Relaxed structures from a DFT study of the Σ77 (8-23)[11-2] symmetric tilt grain boundary in fcc Cu

They can include metastable forms and reference structures, such as a clean host or a free molecule. Learned potentials proposed many of the starting structures, and made any amorphous part.

One form of the boundary (Cu116), relaxed in r2SCAN:
116
Lattice="4.3793 0 0 -1.4598 12.8093 0 0 0 23.9661" pbc="T T T"
Cu 2.89 10.832 0.163
Cu 3.617 0.444 0.408
Cu 2.915 2.837 0.557
Cu 2.217 5.219 0.693
Cu 1.499 7.622 0.889
Cu 0.709 10.056 1.128
Cu -0.042 12.489 1.386
Cu 0.713 2.116 1.619
Cu 0.029 4.496 1.749
Cu -0.656 6.878 1.866
Cu 2.912 9.293 2.097
Cu 2.105 11.696 2.413
Cu 2.884 1.349 2.657
Cu 2.21 3.785 2.824
Cu 1.588 6.16 2.951
Cu 0.784 8.543 3.112
Cu -0.109 10.912 3.351
Cu 0.64 0.54 3.571
Cu -0.046 3.107 3.939
Cu -0.527 5.505 3.977
Cu 3.061 7.837 4.054
Cu 2.112 10.116 4.446
Cu 1.217 12.474 4.65
Cu 2.048 2.252 4.813
Cu 1.828 4.757 5.149
Cu 1.032 7.179 5.216
Cu -0.034 9.561 5.382
Cu 4.066 1.304 5.626
Cu -0.993 11.789 5.632
Cu -0.263 5.384 6.399
Cu 3.337 7.708 6.405
Cu 0.696 3.156 6.648
Cu 1.762 0.774 6.815
Cu 1.098 11.161 6.881
Cu 1.318 8.657 7.218
Cu 1.946 6.07 7.38
Cu 2.842 3.711 7.585
Cu 3.791 1.432 7.977
Cu -0.776 9.512 8.091
Cu -1.257 11.909 8.053
Cu -0.09 6.945 8.46
Cu 0.621 4.507 8.68
Cu 1.513 2.138 8.919
Cu 0.858 12.565 9.079
Cu 1.48 10.19 9.206
Cu 2.154 7.754 9.374
Cu 2.835 5.291 9.618
Cu 3.642 2.888 9.933
Cu 0.074 0.474 10.164
Cu -0.701 10.901 10.281
Cu -0.017 8.521 10.412
Cu 0.688 6.085 10.645
Cu 1.439 3.651 10.903
Cu 2.229 1.217 11.142
Cu 1.487 11.624 11.338
Cu 2.185 9.241 11.473
Cu 2.887 6.849 11.623
Cu 3.62 4.427 11.868
Cu 0.03 1.978 12.146
Cu -0.697 12.365 12.391
Cu 0.005 9.973 12.54
Cu 0.702 7.59 12.676
Cu 1.42 5.188 12.872
Cu 2.211 2.753 13.111
Cu 2.961 0.32 13.369
Cu 2.206 10.693 13.602
Cu 2.89 8.313 13.732
Cu 3.575 5.931 13.849
Cu 0.007 3.517 14.08
Cu 0.814 1.113 14.396
Cu 0.036 11.46 14.64
Cu 0.71 9.024 14.807
Cu 1.332 6.649 14.934
Cu 2.136 4.266 15.095
Cu 3.028 1.897 15.334
Cu 2.28 12.269 15.554
Cu 2.965 9.702 15.922
Cu -0.142 4.972 16.037
Cu 3.447 7.305 15.96
Cu 0.808 2.694 16.429
Cu 1.703 0.335 16.633
Cu 0.872 10.557 16.796
Cu 1.091 8.052 17.132
Cu 1.888 5.63 17.199
Cu 2.953 3.248 17.365
Cu 3.913 1.02 17.615
Cu -1.147 11.505 17.609
Cu -0.417 5.101 18.388
Cu 3.183 7.425 18.382
Cu 2.223 9.653 18.631
Cu 1.158 12.035 18.798
Cu 1.821 1.648 18.864
Cu 1.601 4.153 19.201
Cu 0.973 6.74 19.363
Cu 0.078 9.098 19.568
Cu 4.177 0.9 20.036
Cu -0.872 11.377 19.96
Cu 3.695 3.297 20.074
Cu 3.01 5.865 20.443
Cu 2.298 8.302 20.663
Cu 1.406 10.671 20.902
Cu 2.062 0.245 21.062
Cu 1.44 2.62 21.189
Cu 0.765 5.055 21.357
Cu 0.084 7.518 21.601
Cu -0.723 9.921 21.916
Cu 2.846 12.336 22.147
Cu 3.62 1.909 22.264
Cu 2.936 4.288 22.395
Cu 2.231 6.725 22.628
Cu 1.481 9.158 22.886
Cu 0.69 11.592 23.125
Cu 1.432 1.186 23.321
Cu 0.735 3.568 23.456
Cu 0.033 5.96 23.606
Cu -0.7 8.382 23.851

One form of the boundary (Cu116), relaxed in r2SCAN:
116
Lattice="4.3793 0 0 -1.4598 12.8093 0 0 0 23.9727" pbc="T T T"
Cu 1.246 9.713 0.126
Cu 0.465 12.149 0.391
Cu 1.166 1.711 0.617
Cu 0.459 4.086 0.761
Cu -0.219 6.495 0.901
Cu -0.939 8.934 1.109
Cu 2.662 11.399 1.373
Cu 3.358 1 1.655
Cu 2.645 3.362 1.833
Cu 1.981 5.748 1.915
Cu 1.253 8.146 2.048
Cu 0.459 10.633 2.329
Cu 1.162 0.25 2.695
Cu 0.448 2.643 2.921
Cu -0.169 5.021 3.02
Cu 3.456 7.387 3.115
Cu 2.647 9.807 3.281
Cu 1.852 12.269 3.594
Cu 2.581 1.97 4.044
Cu 2.065 4.375 4.064
Cu 1.319 6.728 4.124
Cu 0.503 9.063 4.179
Cu -0.436 11.359 4.617
Cu 0.294 1.081 4.941
Cu 0.025 3.581 5.25
Cu 3.639 5.98 5.305
Cu 2.836 8.369 5.342
Cu 1.781 10.717 5.499
Cu 2.319 0.141 5.739
Cu 2.271 4.194 6.502
Cu 1.498 6.528 6.513
Cu 0.739 8.86 6.506
Cu 3.272 1.985 6.783
Cu 2.883 12.35 6.955
Cu 3.096 9.817 7.331
Cu 0.08 4.826 7.54
Cu -0.682 7.256 7.496
Cu 1.016 2.499 7.743
Cu 1.946 0.226 8.118
Cu 0.987 10.649 8.183
Cu 1.655 8.085 8.554
Cu 2.31 5.601 8.662
Cu 3.116 3.243 8.864
Cu 4.028 0.911 9.082
Cu -1.154 11.34 9.276
Cu -0.472 8.898 9.472
Cu 0.169 6.398 9.642
Cu 0.9 3.967 9.846
Cu 1.744 1.612 10.135
Cu 1.034 12.032 10.33
Cu 1.741 9.658 10.494
Cu 2.422 7.198 10.687
Cu 3.104 4.751 10.878
Cu 3.885 2.337 11.131
Cu -1.179 12.752 11.353
Cu -0.439 10.376 11.546
Cu 0.257 7.975 11.684
Cu 0.926 5.536 11.848
Cu 1.674 3.096 12.112
Cu 2.454 0.66 12.377
Cu 1.753 11.099 12.603
Cu 2.461 8.723 12.748
Cu 3.138 6.315 12.888
Cu 3.859 3.875 13.096
Cu 0.258 1.41 13.36
Cu -0.439 11.809 13.641
Cu 0.274 9.447 13.819
Cu 0.939 7.061 13.901
Cu 1.667 4.664 14.034
Cu 2.46 2.176 14.316
Cu 1.758 12.559 14.682
Cu 2.471 10.167 14.908
Cu 3.089 7.789 15.006
Cu -0.536 5.423 15.101
Cu 0.273 3.002 15.268
Cu 1.068 0.54 15.58
Cu 0.338 10.839 16.03
Cu 1.601 6.082 16.11
Cu 0.855 8.435 16.051
Cu 2.417 3.746 16.166
Cu 3.355 1.451 16.603
Cu 2.625 11.728 16.927
Cu 2.894 9.228 17.236
Cu 0.084 4.44 17.328
Cu -0.72 6.829 17.291
Cu 1.139 2.092 17.485
Cu 0.601 12.668 17.725
Cu 2.181 3.949 18.492
Cu 1.421 6.281 18.499
Cu 0.649 8.615 18.488
Cu -0.352 10.824 18.769
Cu 0.037 0.459 18.942
Cu -0.176 2.992 19.318
Cu 3.601 5.553 19.482
Cu 2.84 7.984 19.527
Cu 1.904 10.311 19.729
Cu 0.973 12.583 20.105
Cu 1.932 2.161 20.17
Cu 1.265 4.724 20.54
Cu 0.61 7.209 20.649
Cu -0.196 9.566 20.85
Cu -1.108 11.898 21.069
Cu 4.074 1.469 21.262
Cu 3.391 3.911 21.458
Cu 2.75 6.411 21.629
Cu 2.019 8.842 21.832
Cu 1.176 11.197 22.121
Cu 1.885 0.777 22.316
Cu 1.178 3.152 22.481
Cu 0.497 5.611 22.673
Cu -0.184 8.058 22.865
Cu -0.966 10.472 23.118
Cu 4.098 0.057 23.34
Cu 3.358 2.434 23.532
Cu 2.663 4.835 23.671
Cu 1.994 7.273 23.835

One form of the boundary (Cu112), relaxed in r2SCAN:
112
Lattice="4.3793 0 0 -1.4598 12.8093 0 0 0 23.4462" pbc="T T T"
Cu 0.761 12.101 0.253
Cu 1.352 1.578 0.66
Cu 0.665 4.015 0.764
Cu 0.004 6.506 0.861
Cu -0.643 9.014 1.018
Cu 2.986 11.405 1.27
Cu 3.537 0.843 1.703
Cu 2.851 3.266 1.783
Cu 2.176 5.726 1.835
Cu 1.539 8.226 1.93
Cu 0.824 10.725 2.243
Cu 1.34 0.113 2.842
Cu 0.651 2.54 2.899
Cu -0.044 4.989 2.938
Cu -0.724 7.454 2.994
Cu 3.004 10.005 3.261
Cu 2.85 1.84 3.914
Cu 2.148 4.281 3.928
Cu 1.456 6.718 3.943
Cu 2.077 12.215 3.879
Cu 0.784 9.147 3.996
Cu 0.679 1.096 5.124
Cu -0.029 3.576 5.124
Cu 3.645 6.017 5.124
Cu 2.951 8.449 5.124
Cu -0.109 11.368 5.124
Cu 2.85 1.84 6.335
Cu 2.148 4.281 6.32
Cu 1.456 6.718 6.306
Cu 0.784 9.147 6.253
Cu 2.077 12.215 6.369
Cu 3.004 10.005 6.987
Cu 0.651 2.54 7.349
Cu -0.044 4.989 7.311
Cu -0.724 7.454 7.255
Cu 1.34 0.113 7.407
Cu 0.824 10.725 8.005
Cu 1.539 8.226 8.318
Cu 2.176 5.726 8.413
Cu 3.537 0.843 8.546
Cu 2.851 3.266 8.466
Cu 2.986 11.405 8.978
Cu -0.643 9.014 9.231
Cu 0.004 6.506 9.387
Cu 0.665 4.015 9.485
Cu 1.352 1.578 9.589
Cu 0.761 12.101 9.995
Cu 1.555 9.751 10.289
Cu 2.228 7.266 10.442
Cu 2.877 4.764 10.554
Cu 3.555 2.32 10.666
Cu 0 0 10.986
Cu -0.636 10.489 11.306
Cu 0.042 8.045 11.417
Cu 0.692 5.544 11.53
Cu 1.364 3.058 11.683
Cu 2.159 0.708 11.976
Cu 1.568 11.231 12.383
Cu 2.254 8.794 12.487
Cu 2.916 6.303 12.584
Cu 3.563 3.795 12.741
Cu -0.067 1.404 12.994
Cu -0.618 11.967 13.426
Cu 0.068 9.543 13.506
Cu 0.743 7.083 13.559
Cu 1.38 4.584 13.654
Cu 2.096 2.085 13.966
Cu 2.268 10.269 14.622
Cu 1.58 12.697 14.565
Cu 3.644 5.355 14.717
Cu 2.963 7.82 14.661
Cu -0.084 2.804 14.984
Cu 0.843 0.594 15.602
Cu 0.07 10.969 15.637
Cu 2.136 3.662 15.719
Cu 1.464 6.092 15.666
Cu 0.772 8.529 15.651
Cu 3.029 1.442 16.847
Cu -0.031 4.36 16.847
Cu -0.725 6.792 16.847
Cu 2.949 9.234 16.847
Cu 2.241 11.713 16.847
Cu 2.136 3.662 17.976
Cu 1.464 6.092 18.029
Cu 0.772 8.529 18.043
Cu 0.843 0.594 18.092
Cu 0.07 10.969 18.058
Cu -0.084 2.804 18.71
Cu 3.644 5.355 18.978
Cu 2.963 7.82 19.034
Cu 2.268 10.269 19.072
Cu 1.58 12.697 19.13
Cu 2.096 2.085 19.728
Cu 1.38 4.584 20.041
Cu 0.743 7.083 20.136
Cu 0.068 9.543 20.189
Cu -0.618 11.967 20.269
Cu -0.067 1.404 20.701
Cu 3.563 3.795 20.954
Cu 2.916 6.303 21.11
Cu 2.254 8.794 21.208
Cu 1.568 11.231 21.312
Cu 2.159 0.708 21.718
Cu 1.364 3.058 22.012
Cu 0.692 5.544 22.165
Cu 0.042 8.045 22.277
Cu -0.636 10.489 22.389
Cu 0 0 22.709
Cu 3.555 2.32 23.029
Cu 2.877 4.764 23.141
Cu 2.228 7.266 23.253
Cu 1.555 9.751 23.406

One form of the boundary (Cu222), relaxed in r2SCAN:
222
Lattice="8.7585 0 0 2.9195 12.8093 0 0 0 23.1228" pbc="T T T"
Cu 4.704 11.421 0.036
Cu 9.08 11.453 0.113
Cu 1.114 1.163 0.268
Cu 5.496 1.15 0.263
Cu 4.806 3.607 0.374
Cu 9.175 3.613 0.384
Cu 4.073 5.992 0.518
Cu 8.44 5.989 0.548
Cu 3.237 8.273 0.877
Cu 7.602 8.266 0.912
Cu 2.511 10.675 1.076
Cu 6.883 10.685 1.102
Cu 3.287 0.38 1.27
Cu 7.66 0.41 1.317
Cu 2.601 2.867 1.428
Cu 6.978 2.872 1.444
Cu 1.873 5.259 1.601
Cu 6.255 5.265 1.602
Cu 5.423 7.545 1.923
Cu 9.805 7.55 1.924
Cu 4.7 9.937 2.08
Cu 9.077 9.942 2.097
Cu 4.018 12.4 2.208
Cu 8.391 12.43 2.255
Cu 4.795 2.124 2.423
Cu 9.167 2.134 2.449
Cu 4.076 4.543 2.613
Cu 8.441 4.537 2.648
Cu 3.238 6.82 2.977
Cu 7.605 6.817 3.007
Cu 2.503 9.196 3.141
Cu 6.872 9.203 3.151
Cu 10.564 11.647 3.256
Cu 6.182 11.659 3.262
Cu 2.598 1.356 3.412
Cu 6.974 1.389 3.488
Cu 1.89 3.839 3.656
Cu 6.274 3.825 3.682
Cu 9.799 6.124 4.015
Cu 5.436 6.089 4.05
Cu 4.694 8.46 4.175
Cu 9.068 8.483 4.173
Cu 3.988 10.883 4.241
Cu 0.398 0.543 4.332
Cu 8.351 10.899 4.25
Cu 4.766 0.591 4.364
Cu 4.083 3.125 4.63
Cu 8.467 3.132 4.712
Cu 3.282 5.39 5.127
Cu 7.593 5.368 5.215
Cu 2.503 7.74 5.293
Cu 6.885 7.757 5.294
Cu 6.152 10.167 5.346
Cu 10.537 10.156 5.342
Cu 5.447 12.611 5.396
Cu 9.799 12.582 5.393
Cu 1.887 2.305 5.544
Cu 6.221 2.383 5.67
Cu 1.14 4.804 6.093
Cu 5.385 4.641 6.262
Cu 4.726 7.052 6.321
Cu 9.078 7.102 6.322
Cu 3.985 9.451 6.344
Cu 8.353 9.498 6.345
Cu 8.33 1.408 6.384
Cu 4.01 1.546 6.411
Cu 3.26 11.854 6.357
Cu 7.612 11.905 6.364
Cu 1.827 0.766 7.543
Cu 6.148 0.819 7.543
Cu 0.884 3.018 7.543
Cu 3.253 3.839 7.543
Cu 7.369 3.752 7.543
Cu 2.576 6.349 7.543
Cu 6.923 6.307 7.543
Cu 6.204 8.772 7.543
Cu 10.572 8.799 7.543
Cu 5.455 11.185 7.543
Cu 9.829 11.22 7.543
Cu 8.33 1.408 8.702
Cu 4.01 1.546 8.676
Cu 3.985 9.451 8.742
Cu 8.353 9.498 8.741
Cu 3.26 11.854 8.729
Cu 7.612 11.905 8.722
Cu 5.385 4.641 8.824
Cu 4.726 7.052 8.765
Cu 9.078 7.102 8.764
Cu 1.14 4.804 8.993
Cu 6.221 2.383 9.416
Cu 1.887 2.305 9.542
Cu 6.152 10.167 9.74
Cu 10.537 10.156 9.744
Cu 5.447 12.611 9.69
Cu 9.799 12.582 9.693
Cu 2.503 7.74 9.793
Cu 6.885 7.757 9.792
Cu 7.593 5.368 9.871
Cu 3.282 5.39 9.959
Cu 8.467 3.132 10.374
Cu 4.083 3.125 10.456
Cu 4.766 0.591 10.722
Cu 0.398 0.543 10.754
Cu 3.988 10.883 10.845
Cu 8.351 10.899 10.836
Cu 4.694 8.46 10.911
Cu 9.068 8.483 10.913
Cu 5.436 6.089 11.036
Cu 9.799 6.124 11.071
Cu 1.89 3.839 11.43
Cu 6.274 3.825 11.404
Cu 6.974 1.389 11.598
Cu 2.598 1.356 11.674
Cu 10.564 11.647 11.83
Cu 6.182 11.659 11.824
Cu 2.503 9.196 11.945
Cu 6.872 9.203 11.935
Cu 3.238 6.82 12.11
Cu 7.605 6.817 12.079
Cu 8.441 4.537 12.438
Cu 4.076 4.543 12.473
Cu 9.167 2.134 12.637
Cu 4.795 2.124 12.663
Cu 8.391 12.43 12.831
Cu 4.018 12.4 12.878
Cu 4.7 9.937 13.006
Cu 9.077 9.942 12.989
Cu 5.423 7.545 13.163
Cu 9.805 7.55 13.162
Cu 1.873 5.259 13.485
Cu 6.255 5.265 13.484
Cu 6.978 2.872 13.642
Cu 2.601 2.867 13.658
Cu 3.287 0.38 13.817
Cu 7.66 0.41 13.769
Cu 2.511 10.675 14.01
Cu 6.883 10.685 13.985
Cu 3.237 8.273 14.209
Cu 7.602 8.266 14.174
Cu 8.44 5.989 14.538
Cu 4.073 5.992 14.568
Cu 4.806 3.607 14.712
Cu 9.175 3.613 14.702
Cu 1.114 1.163 14.818
Cu 5.496 1.15 14.823
Cu 4.704 11.421 15.05
Cu 9.08 11.453 14.973
Cu 5.404 8.984 15.244
Cu 9.788 8.97 15.217
Cu 1.879 6.685 15.577
Cu 6.242 6.721 15.612
Cu 2.61 4.326 15.734
Cu 6.984 4.35 15.736
Cu 3.328 1.91 15.812
Cu 7.69 1.927 15.802
Cu 6.912 12.218 15.926
Cu 11.28 12.266 15.893
Cu 7.595 9.684 16.191
Cu 3.211 9.677 16.274
Cu 8.396 7.42 16.688
Cu 4.085 7.441 16.776
Cu 5.526 2.642 16.907
Cu 1.141 2.653 16.903
Cu 4.793 5.053 16.855
Cu 9.175 5.069 16.854
Cu 1.879 0.227 16.954
Cu 6.231 0.198 16.957
Cu 9.792 10.505 17.105
Cu 5.458 10.426 17.231
Cu 10.538 8.005 17.655
Cu 6.293 8.168 17.823
Cu 4.066 0.904 17.925
Cu 8.418 0.955 17.919
Cu 3.325 3.311 17.907
Cu 7.693 3.358 17.906
Cu 2.6 5.707 17.884
Cu 6.952 5.757 17.882
Cu 3.348 11.401 17.945
Cu 7.668 11.264 17.972
Cu 1.849 1.589 19.104
Cu 6.223 1.625 19.104
Cu 1.106 4.01 19.104
Cu 5.474 4.037 19.104
Cu 4.755 6.502 19.104
Cu 9.102 6.46 19.104
Cu 8.425 8.971 19.104
Cu 4.309 9.058 19.104
Cu 10.794 9.791 19.104
Cu 5.53 11.99 19.104
Cu 9.851 12.043 19.104
Cu 7.668 11.264 20.237
Cu 4.066 0.904 20.283
Cu 8.418 0.955 20.29
Cu 3.325 3.311 20.302
Cu 7.693 3.358 20.303
Cu 2.6 5.707 20.325
Cu 6.952 5.757 20.327
Cu 3.348 11.401 20.263
Cu 6.293 8.168 20.386
Cu 10.538 8.005 20.554
Cu 5.458 10.426 20.978
Cu 9.792 10.505 21.104
Cu 1.879 0.227 21.255
Cu 6.231 0.198 21.251
Cu 5.526 2.642 21.302
Cu 1.141 2.653 21.306
Cu 4.793 5.053 21.354
Cu 9.175 5.069 21.355
Cu 4.085 7.441 21.433
Cu 8.396 7.42 21.521
Cu 3.211 9.677 21.935
Cu 7.595 9.684 22.018
Cu 6.912 12.218 22.283
Cu 11.28 12.266 22.316
Cu 3.328 1.91 22.397
Cu 7.69 1.927 22.407
Cu 2.61 4.326 22.475
Cu 6.984 4.35 22.473
Cu 1.879 6.685 22.632
Cu 6.242 6.721 22.597
Cu 5.404 8.984 22.965
Cu 9.788 8.97 22.992

The cleaved cell (Cu116), relaxed in r2SCAN:
116
Lattice="4.3793 0 0 -1.4598 12.8093 0 0 0 36.9661" pbc="T T F"
Cu -0.681 7.889 6.824
Cu -0.011 5.485 6.989
Cu 0.708 3.073 7.179
Cu 1.46 0.669 7.38
Cu 0.748 11.074 7.572
Cu 1.501 8.681 7.707
Cu 2.182 6.248 7.841
Cu 2.897 3.811 8.043
Cu 3.644 1.394 8.252
Cu 2.93 11.814 8.466
Cu -0.702 9.445 8.683
Cu 0.036 7.009 8.921
Cu 0.743 4.574 9.105
Cu 1.473 2.149 9.313
Cu 0.762 12.55 9.526
Cu 1.51 10.157 9.74
Cu 2.224 7.756 9.934
Cu 2.915 5.329 10.103
Cu 3.64 2.896 10.313
Cu 0.009 0.484 10.546
Cu -0.7 10.906 10.771
Cu 0.024 8.512 10.954
Cu 0.72 6.086 11.119
Cu 1.44 3.649 11.319
Cu 2.188 1.225 11.551
Cu 1.481 11.638 11.8
Cu 2.213 9.251 12
Cu 2.909 6.841 12.147
Cu 3.616 4.405 12.322
Cu -0.005 1.975 12.565
Cu -0.714 12.381 12.837
Cu 0.022 9.986 13.044
Cu 0.72 7.583 13.185
Cu 1.41 5.166 13.332
Cu 2.179 2.739 13.552
Cu 2.942 0.325 13.823
Cu 2.214 10.706 14.094
Cu 2.905 8.315 14.241
Cu 3.566 5.91 14.335
Cu -0.023 3.497 14.538
Cu 0.787 1.112 14.852
Cu 0.031 11.469 15.116
Cu 0.717 9.026 15.306
Cu 1.319 6.636 15.421
Cu 2.104 4.249 15.556
Cu 2.996 1.889 15.796
Cu 2.267 12.275 16.034
Cu 3.435 7.287 16.449
Cu 2.963 9.697 16.424
Cu -0.169 4.946 16.509
Cu 0.776 2.677 16.897
Cu 1.676 0.33 17.109
Cu 0.86 10.567 17.28
Cu 1.067 8.051 17.626
Cu 1.856 5.622 17.678
Cu 2.918 3.244 17.837
Cu 3.882 1.018 18.098
Cu -1.171 11.506 18.106
Cu -0.441 5.101 18.861
Cu 3.152 7.422 18.868
Cu 2.189 9.649 19.129
Cu 1.796 1.647 19.34
Cu 1.126 12.026 19.289
Cu 1.59 4.162 19.686
Cu 0.946 6.735 19.857
Cu 0.046 9.082 20.069
Cu 4.165 0.882 20.518
Cu 3.693 3.293 20.542
Cu -0.899 11.351 20.458
Cu 2.997 5.871 20.932
Cu 2.266 8.294 21.17
Cu 1.374 10.654 21.41
Cu 2.049 0.231 21.545
Cu 1.447 2.621 21.66
Cu 0.76 5.065 21.85
Cu 0.058 7.517 22.114
Cu -0.753 9.902 22.428
Cu 2.836 12.314 22.631
Cu 3.635 1.911 22.725
Cu 2.944 4.301 22.872
Cu 2.212 6.729 23.143
Cu 1.449 9.143 23.414
Cu 0.681 11.571 23.634
Cu 1.45 1.178 23.781
Cu 0.752 3.581 23.922
Cu 0.016 5.977 24.129
Cu -0.735 8.38 24.401
Cu 2.886 10.81 24.644
Cu 3.639 0.436 24.819
Cu 2.943 2.846 24.966
Cu 2.211 5.233 25.166
Cu 1.458 7.63 25.415
Cu 0.71 10.053 25.647
Cu -0.01 12.49 25.847
Cu 0.754 2.107 26.012
Cu 0.03 4.502 26.195
Cu -0.721 6.888 26.421
Cu 2.911 9.3 26.654
Cu 2.185 11.733 26.863
Cu 2.953 1.351 27.032
Cu 2.24 3.753 27.226
Cu 1.491 6.146 27.44
Cu 0.743 8.554 27.653
Cu 0.013 10.978 27.861
Cu 0.766 0.604 28.045
Cu 0.028 3.041 28.283
Cu 3.66 5.409 28.5
Cu 2.914 7.799 28.714
Cu 2.167 10.216 28.923
Cu 1.452 12.652 29.125
Cu 2.23 2.276 29.259
Cu 1.477 4.669 29.394
Cu 0.73 7.074 29.586
Cu -0.022 9.478 29.787
Cu -0.741 11.889 29.977
Cu 0.049 1.485 30.142

The cleaved cell (Cu116), relaxed in r2SCAN:
116
Lattice="4.3793 0 0 -1.4598 12.8093 0 0 0 36.9661" pbc="T T F"
Cu 0.027 5.474 6.728
Cu 0.715 3.073 6.904
Cu 1.464 0.68 7.107
Cu 0.762 11.097 7.317
Cu 1.482 8.685 7.493
Cu 2.207 6.269 7.608
Cu 2.905 3.831 7.758
Cu 3.648 1.405 7.978
Cu 2.945 11.82 8.195
Cu -0.708 9.434 8.389
Cu 0.009 7.045 8.575
Cu 0.75 4.596 8.828
Cu 1.481 2.167 9.036
Cu 0.772 12.571 9.258
Cu 1.512 10.169 9.457
Cu 2.227 7.76 9.634
Cu 2.933 5.342 9.83
Cu 3.65 2.913 10.032
Cu 0.019 0.5 10.27
Cu -0.696 10.917 10.491
Cu 0.023 8.519 10.663
Cu 0.726 6.106 10.834
Cu 1.447 3.67 11.036
Cu 2.198 1.245 11.273
Cu 1.488 11.65 11.514
Cu 2.21 9.258 11.709
Cu 2.912 6.856 11.857
Cu 3.626 4.422 12.045
Cu 0.003 1.992 12.286
Cu -0.707 12.397 12.556
Cu 0.021 9.998 12.759
Cu 0.721 7.596 12.9
Cu 1.417 5.182 13.052
Cu 2.186 2.757 13.267
Cu 2.948 0.339 13.538
Cu 2.215 10.719 13.805
Cu 3.57 5.927 14.049
Cu 2.906 8.33 13.957
Cu -0.016 3.512 14.26
Cu 0.794 1.129 14.571
Cu 0.034 11.484 14.834
Cu 0.721 9.039 15.019
Cu 1.324 6.65 15.139
Cu 2.11 4.263 15.277
Cu 3.002 1.904 15.512
Cu 2.273 12.289 15.748
Cu 2.967 9.714 16.135
Cu -0.164 4.964 16.224
Cu 3.439 7.304 16.164
Cu 0.78 2.693 16.619
Cu 1.682 0.345 16.826
Cu 0.864 10.579 16.994
Cu 1.071 8.064 17.341
Cu 1.863 5.635 17.394
Cu 2.924 3.258 17.553
Cu 3.887 1.031 17.813
Cu -1.165 11.521 17.823
Cu -0.434 5.114 18.577
Cu 3.158 7.434 18.585
Cu 2.196 9.662 18.843
Cu 1.131 12.04 19.002
Cu 1.801 1.662 19.059
Cu 1.598 4.177 19.404
Cu 0.954 6.748 19.571
Cu 0.054 9.093 19.782
Cu 4.171 0.893 20.229
Cu -0.892 11.362 20.173
Cu 3.702 3.303 20.251
Cu 3.006 5.884 20.649
Cu 2.274 8.307 20.885
Cu 1.381 10.667 21.122
Cu 2.055 0.244 21.258
Cu 1.453 2.637 21.383
Cu 0.768 5.078 21.569
Cu 0.067 7.53 21.83
Cu -0.744 9.914 22.144
Cu 2.841 12.327 22.344
Cu 3.641 1.923 22.436
Cu 2.953 4.312 22.584
Cu 2.223 6.742 22.86
Cu 1.459 9.159 23.126
Cu 0.686 11.587 23.344
Cu 1.456 1.189 23.494
Cu 0.757 3.593 23.643
Cu 0.026 5.989 23.848
Cu -0.723 8.393 24.116
Cu 2.892 10.826 24.358
Cu 3.644 0.449 24.533
Cu 2.947 2.856 24.681
Cu 2.219 5.241 24.876
Cu 1.47 7.647 25.123
Cu 0.714 10.073 25.354
Cu -0.004 12.501 25.564
Cu 0.762 2.115 25.724
Cu 0.033 4.51 25.917
Cu -0.713 6.902 26.134
Cu 2.916 9.32 26.364
Cu 2.188 11.747 26.579
Cu 2.962 1.364 26.75
Cu 2.237 3.764 26.948
Cu 1.492 6.158 27.138
Cu 0.749 8.567 27.361
Cu 0.015 10.984 27.584
Cu 0.776 0.613 27.762
Cu 0.05 3.044 27.998
Cu 3.69 5.394 28.189
Cu 2.923 7.852 28.393
Cu 2.164 10.241 28.642
Cu 1.462 12.668 28.845
Cu 2.248 2.288 28.978
Cu 1.49 4.679 29.168
Cu 0.744 7.084 29.368
Cu -0.024 9.481 29.523
Cu -0.73 11.9 29.699
Cu 0.067 1.493 29.863
Cu 2.928 6.36 30.239
